Relaxed surfaces of Ti4NbC3N2 (R-3m)

Miller indices refer to the conventional cell with roughly a = 3.1 Å, c = 37.7 Å. A slab's termination, or an adsorbate's site, needn't be the most stable one. Unless it was free, the lattice is the bulk crystal's, which may come from another functional.

A (1 0 -1 10) slab (12 C, 8 N, 4 Nb and 16 Ti atoms), relaxed in r2SCAN:
40
Lattice="3.0562 0 0 0 15.2959 0 0 0 21.3705" pbc="T T F"
C 0 6.196 7.333
C 0 2.985 7.381
Nb 1.528 4.574 7.481
Ti 1.528 7.727 7.535
N 0 9.255 7.497
C 0 12.251 7.471
N 0 15.283 7.482
Ti 1.528 1.493 7.587
Ti 1.528 10.766 7.634
Ti 1.528 13.775 7.583
C 1.528 4.534 9.546
C 1.528 7.733 9.543
N 1.528 1.523 9.557
Ti 0 3.053 9.616
Nb 0 6.133 9.613
N 1.528 10.754 9.604
C 1.528 13.782 9.598
Ti 0 15.27 9.64
Ti 0 9.213 9.671
Ti 0 12.299 9.674
Ti 1.528 1.5 11.697
Ti 1.528 4.586 11.7
Ti 1.528 13.824 11.731
C 0 0.017 11.772
N 0 3.044 11.767
C 0 6.065 11.828
Nb 1.528 7.666 11.757
C 0 9.265 11.825
Ti 1.528 10.746 11.754
N 0 12.276 11.813
Ti 0 3.032 13.736
Ti 0 0.023 13.788
Ti 0 6.072 13.836
Ti 0 12.305 13.784
C 1.528 1.548 13.899
N 1.528 4.544 13.873
Nb 0 9.225 13.89
N 1.528 13.812 13.889
C 1.528 7.603 14.038
C 1.528 10.813 13.989

A (1 0 -1 10) slab with Cl added as an adsorbate (24 C, 1 Cl, 16 N, 8 Nb and 32 Ti atoms), relaxed in r2SCAN with the first 40 atoms held:
81
Lattice="6.1125 0 0 0 15.2959 0 0 0 21.3705" pbc="T T F"
C 0 2.985 6.131
C 3.056 2.985 6.131
C 0 6.196 6.083
C 3.056 6.196 6.083
Nb 1.528 4.574 6.231
Nb 4.584 4.574 6.231
N 0 9.255 6.247
N 3.056 9.255 6.247
C 0 12.251 6.221
C 3.056 12.251 6.221
N 0 15.283 6.232
N 3.056 15.283 6.232
Ti 1.528 1.493 6.337
Ti 4.584 1.493 6.337
Ti 1.528 7.727 6.285
Ti 4.584 7.727 6.285
Ti 1.528 13.775 6.333
Ti 4.584 13.775 6.333
Ti 1.528 10.766 6.384
Ti 4.584 10.766 6.384
N 1.528 1.523 8.307
N 4.584 1.523 8.307
C 1.528 4.534 8.296
C 4.584 4.534 8.296
C 1.528 7.733 8.293
C 4.584 7.733 8.293
C 1.528 13.782 8.348
C 4.584 13.782 8.348
Ti 0 3.053 8.366
Ti 3.056 3.053 8.366
Nb 0 6.133 8.363
Nb 3.056 6.133 8.363
Ti 0 9.213 8.421
Ti 3.056 9.213 8.421
N 1.528 10.754 8.354
N 4.584 10.754 8.354
Ti 0 12.299 8.424
Ti 3.056 12.299 8.424
Ti 0 15.27 8.39
Ti 3.056 15.27 8.39
Ti 1.526 1.499 10.448
Ti 4.587 1.499 10.448
C 0 0.015 10.522
C 3.056 0.015 10.521
N 0 3.044 10.522
N 3.056 3.037 10.51
Ti 1.514 4.602 10.471
Ti 4.599 4.602 10.471
Nb 1.514 7.647 10.515
Nb 4.598 7.647 10.515
Ti 1.526 10.747 10.5
Ti 4.587 10.747 10.5
Ti 1.527 13.823 10.481
Ti 4.585 13.823 10.481
C 0 6.067 10.599
C 3.056 6.066 10.578
C 0 9.263 10.576
C 3.056 9.262 10.574
N 0 12.274 10.563
N 3.056 12.273 10.562
Ti 0 0.024 12.54
Ti 3.056 0.022 12.539
Ti 0 3.035 12.502
Ti 3.056 3.035 12.479
Ti 0 12.306 12.535
Ti 3.056 12.302 12.533
C 1.526 1.545 12.641
C 4.586 1.545 12.641
N 1.556 4.526 12.575
N 4.557 4.526 12.575
Ti 3.056 6.06 12.597
Nb 0 9.229 12.644
Nb 3.056 9.219 12.634
N 1.528 13.81 12.636
N 4.584 13.81 12.636
C 1.528 10.811 12.733
C 4.585 10.811 12.733
Ti 0 6.082 12.808
C 1.535 7.616 12.773
C 4.577 7.616 12.773
Cl 0 5.71 15.121

A (1 0 -1 10) slab with Cl added as an adsorbate (24 C, 1 Cl, 16 N, 8 Nb and 32 Ti atoms), relaxed in r2SCAN with the first 40 atoms held:
81
Lattice="6.1125 0 0 0 15.2959 0 0 0 21.3705" pbc="T T F"
C 0 2.985 6.131
C 3.056 2.985 6.131
C 0 6.196 6.083
C 3.056 6.196 6.083
Nb 1.528 4.574 6.231
Nb 4.584 4.574 6.231
N 0 9.255 6.247
N 3.056 9.255 6.247
C 0 12.251 6.221
C 3.056 12.251 6.221
N 0 15.283 6.232
N 3.056 15.283 6.232
Ti 1.528 1.493 6.337
Ti 4.584 1.493 6.337
Ti 1.528 7.727 6.285
Ti 4.584 7.727 6.285
Ti 1.528 13.775 6.333
Ti 4.584 13.775 6.333
Ti 1.528 10.766 6.384
Ti 4.584 10.766 6.384
N 1.528 1.523 8.307
N 4.584 1.523 8.307
C 1.528 4.534 8.296
C 4.584 4.534 8.296
C 1.528 7.733 8.293
C 4.584 7.733 8.293
C 1.528 13.782 8.348
C 4.584 13.782 8.348
Ti 0 3.053 8.366
Ti 3.056 3.053 8.366
Nb 0 6.133 8.363
Nb 3.056 6.133 8.363
Ti 0 9.213 8.421
Ti 3.056 9.213 8.421
N 1.528 10.754 8.354
N 4.584 10.754 8.354
Ti 0 12.299 8.424
Ti 3.056 12.299 8.424
Ti 0 15.27 8.39
Ti 3.056 15.27 8.39
Ti 1.528 1.497 10.447
Ti 4.585 1.497 10.447
Ti 1.527 4.587 10.449
Ti 4.586 4.587 10.449
C 0 0.014 10.521
C 3.056 0.014 10.521
N 0 3.043 10.516
N 3.056 3.044 10.516
Nb 1.515 7.68 10.52
Nb 4.598 7.68 10.52
Ti 1.508 10.718 10.519
Ti 4.605 10.718 10.519
Ti 1.527 13.823 10.48
Ti 4.586 13.823 10.48
C 0 6.065 10.576
C 3.056 6.067 10.569
C 0 9.261 10.592
C 3.056 9.264 10.575
N 0 12.269 10.563
N 3.056 12.272 10.557
Ti 0 0.018 12.538
Ti 3.056 0.019 12.538
Ti 0 3.028 12.487
Ti 3.056 3.03 12.486
Ti 0 12.3 12.538
Ti 3.056 12.3 12.522
C 1.528 1.546 12.644
C 4.584 1.546 12.644
N 1.528 4.543 12.615
N 4.584 4.543 12.615
Ti 0 6.066 12.591
Ti 3.056 6.071 12.577
Nb 3.056 9.224 12.648
N 1.528 13.807 12.631
N 4.585 13.807 12.631
C 1.537 10.815 12.712
C 4.576 10.815 12.712
C 1.536 7.59 12.767
C 4.577 7.59 12.767
Nb 0 9.213 12.865
Cl 0 9.265 15.284

A (1 0 -1 10) slab (24 C, 16 N, 8 Nb and 32 Ti atoms), relaxed in HSE06+D4 with the first 40 atoms held:
80
Lattice="6.1125 0 0 0 15.2959 0 0 0 21.3705" pbc="T T F"
C 0 2.985 6.131
C 3.056 2.985 6.131
C 0 6.196 6.083
C 3.056 6.196 6.083
Nb 1.528 4.574 6.231
Nb 4.584 4.574 6.231
N 0 9.255 6.247
N 3.056 9.255 6.247
C 0 12.251 6.221
C 3.056 12.251 6.221
N 0 15.283 6.232
N 3.056 15.283 6.232
Ti 1.528 1.493 6.337
Ti 4.584 1.493 6.337
Ti 1.528 7.727 6.285
Ti 4.584 7.727 6.285
Ti 1.528 13.775 6.333
Ti 4.584 13.775 6.333
Ti 1.528 10.766 6.384
Ti 4.584 10.766 6.384
N 1.528 1.523 8.307
N 4.584 1.523 8.307
C 1.528 4.534 8.296
C 4.584 4.534 8.296
C 1.528 7.733 8.293
C 4.584 7.733 8.293
C 1.528 13.782 8.348
C 4.584 13.782 8.348
Ti 0 3.053 8.366
Ti 3.056 3.053 8.366
Nb 0 6.133 8.363
Nb 3.056 6.133 8.363
Ti 0 9.213 8.421
Ti 3.056 9.213 8.421
N 1.528 10.754 8.354
N 4.584 10.754 8.354
Ti 0 12.299 8.424
Ti 3.056 12.299 8.424
Ti 0 15.27 8.39
Ti 3.056 15.27 8.39
Ti 1.528 1.493 10.411
Ti 4.584 1.493 10.411
Ti 1.528 4.591 10.415
Ti 4.584 4.591 10.415
Ti 1.528 13.829 10.449
Ti 4.584 13.829 10.449
C 0 0.016 10.488
C 3.056 0.016 10.488
N 0 3.044 10.48
N 3.056 3.044 10.48
C 0 6.068 10.543
C 3.056 6.068 10.543
Nb 1.528 7.667 10.475
Nb 4.584 7.667 10.475
C 0 9.264 10.532
C 3.056 9.264 10.532
Ti 1.528 10.738 10.468
Ti 4.584 10.738 10.468
N 0 12.27 10.524
N 3.056 12.27 10.524
Ti 0 3.027 12.423
Ti 3.056 3.027 12.423
Ti 0 0.021 12.477
Ti 3.056 0.021 12.477
Ti 0 6.079 12.528
Ti 3.056 6.079 12.528
Ti 0 12.295 12.469
Ti 3.056 12.295 12.469
C 1.528 1.548 12.584
C 4.584 1.548 12.584
N 1.528 4.54 12.561
N 4.584 4.54 12.561
Nb 0 9.227 12.578
Nb 3.056 9.227 12.578
N 1.528 13.809 12.575
N 4.584 13.809 12.575
C 1.528 7.598 12.732
C 4.584 7.598 12.732
C 1.528 10.816 12.672
C 4.584 10.816 12.672

A (1 0 -1 10) slab with Cl added as an adsorbate (24 C, 1 Cl, 16 N, 8 Nb and 32 Ti atoms), relaxed in HSE06+D4 with the first 40 atoms held:
81
Lattice="6.1125 0 0 0 15.2959 0 0 0 21.3705" pbc="T T F"
C 0 2.985 6.131
C 3.056 2.985 6.131
C 0 6.196 6.083
C 3.056 6.196 6.083
Nb 1.528 4.574 6.231
Nb 4.584 4.574 6.231
N 0 9.255 6.247
N 3.056 9.255 6.247
C 0 12.251 6.221
C 3.056 12.251 6.221
N 0 15.283 6.232
N 3.056 15.283 6.232
Ti 1.528 1.493 6.337
Ti 4.584 1.493 6.337
Ti 1.528 7.727 6.285
Ti 4.584 7.727 6.285
Ti 1.528 13.775 6.333
Ti 4.584 13.775 6.333
Ti 1.528 10.766 6.384
Ti 4.584 10.766 6.384
N 1.528 1.523 8.307
N 4.584 1.523 8.307
C 1.528 4.534 8.296
C 4.584 4.534 8.296
C 1.528 7.733 8.293
C 4.584 7.733 8.293
C 1.528 13.782 8.348
C 4.584 13.782 8.348
Ti 0 3.053 8.366
Ti 3.056 3.053 8.366
Nb 0 6.133 8.363
Nb 3.056 6.133 8.363
Ti 0 9.213 8.421
Ti 3.056 9.213 8.421
N 1.528 10.754 8.354
N 4.584 10.754 8.354
Ti 0 12.299 8.424
Ti 3.056 12.299 8.424
Ti 0 15.27 8.39
Ti 3.056 15.27 8.39
Ti 1.525 1.497 10.412
Ti 4.587 1.497 10.412
Ti 1.514 4.612 10.438
Ti 4.599 4.612 10.438
C 0 0.017 10.489
C 3.056 0.018 10.488
N 0 3.048 10.486
N 3.056 3.039 10.473
C 3.056 6.071 10.545
Nb 1.515 7.653 10.483
Nb 4.598 7.653 10.483
C 0 9.263 10.536
C 3.056 9.261 10.535
Ti 1.525 10.741 10.468
Ti 4.587 10.741 10.468
N 0 12.272 10.527
N 3.056 12.27 10.525
Ti 1.527 13.829 10.451
Ti 4.586 13.829 10.451
C 0 6.072 10.565
Ti 0 3.035 12.438
Ti 3.056 3.039 12.415
Ti 0 0.028 12.48
Ti 3.056 0.028 12.479
N 1.559 4.525 12.511
N 4.553 4.525 12.511
Ti 3.056 6.069 12.541
Ti 0 12.299 12.473
Ti 3.056 12.294 12.472
C 1.525 1.548 12.578
C 4.587 1.548 12.578
Nb 0 9.231 12.586
Nb 3.056 9.221 12.578
N 1.528 13.811 12.572
N 4.584 13.811 12.572
Ti 0 6.095 12.73
C 1.537 7.619 12.717
C 4.576 7.619 12.717
C 1.528 10.818 12.667
C 4.584 10.818 12.667
Cl 0 5.713 15.029

A (1 0 -1 10) slab with Cl added as an adsorbate (24 C, 1 Cl, 16 N, 8 Nb and 32 Ti atoms), relaxed in HSE06+D4 with the first 40 atoms held:
81
Lattice="6.1125 0 0 0 15.2959 0 0 0 21.3705" pbc="T T F"
C 0 2.985 6.131
C 3.056 2.985 6.131
C 0 6.196 6.083
C 3.056 6.196 6.083
Nb 1.528 4.574 6.231
Nb 4.584 4.574 6.231
N 0 9.255 6.247
N 3.056 9.255 6.247
C 0 12.251 6.221
C 3.056 12.251 6.221
N 0 15.283 6.232
N 3.056 15.283 6.232
Ti 1.528 1.493 6.337
Ti 4.584 1.493 6.337
Ti 1.528 7.727 6.285
Ti 4.584 7.727 6.285
Ti 1.528 13.775 6.333
Ti 4.584 13.775 6.333
Ti 1.528 10.766 6.384
Ti 4.584 10.766 6.384
N 1.528 1.523 8.307
N 4.584 1.523 8.307
C 1.528 4.534 8.296
C 4.584 4.534 8.296
C 1.528 7.733 8.293
C 4.584 7.733 8.293
C 1.528 13.782 8.348
C 4.584 13.782 8.348
Ti 0 3.053 8.366
Ti 3.056 3.053 8.366
Nb 0 6.133 8.363
Nb 3.056 6.133 8.363
Ti 0 9.213 8.421
Ti 3.056 9.213 8.421
N 1.528 10.754 8.354
N 4.584 10.754 8.354
Ti 0 12.299 8.424
Ti 3.056 12.299 8.424
Ti 0 15.27 8.39
Ti 3.056 15.27 8.39
Ti 1.526 1.495 10.411
Ti 4.587 1.495 10.411
Ti 1.527 4.595 10.418
Ti 4.585 4.595 10.418
C 0 0.016 10.488
C 3.056 0.016 10.488
N 0 3.045 10.481
N 3.056 3.047 10.481
C 0 6.07 10.543
C 3.056 6.072 10.538
Nb 1.516 7.683 10.488
Nb 4.596 7.683 10.488
C 3.056 9.264 10.535
Ti 1.509 10.713 10.484
Ti 4.603 10.713 10.484
N 0 12.265 10.524
N 3.056 12.271 10.52
Ti 1.527 13.828 10.451
Ti 4.586 13.828 10.451
C 0 9.263 10.551
Ti 0 3.03 12.424
Ti 3.056 3.029 12.424
Ti 0 0.021 12.478
Ti 3.056 0.022 12.479
Ti 0 6.078 12.535
Ti 3.056 6.084 12.523
Ti 0 12.29 12.476
Ti 3.056 12.292 12.46
C 1.529 1.548 12.58
C 4.584 1.548 12.58
N 1.527 4.544 12.553
N 4.586 4.544 12.553
Nb 3.056 9.226 12.59
C 1.538 10.821 12.646
C 4.574 10.821 12.646
N 1.528 13.808 12.568
N 4.584 13.808 12.568
C 1.537 7.591 12.711
C 4.575 7.591 12.711
Nb 0 9.218 12.78
Cl 0 9.282 15.196
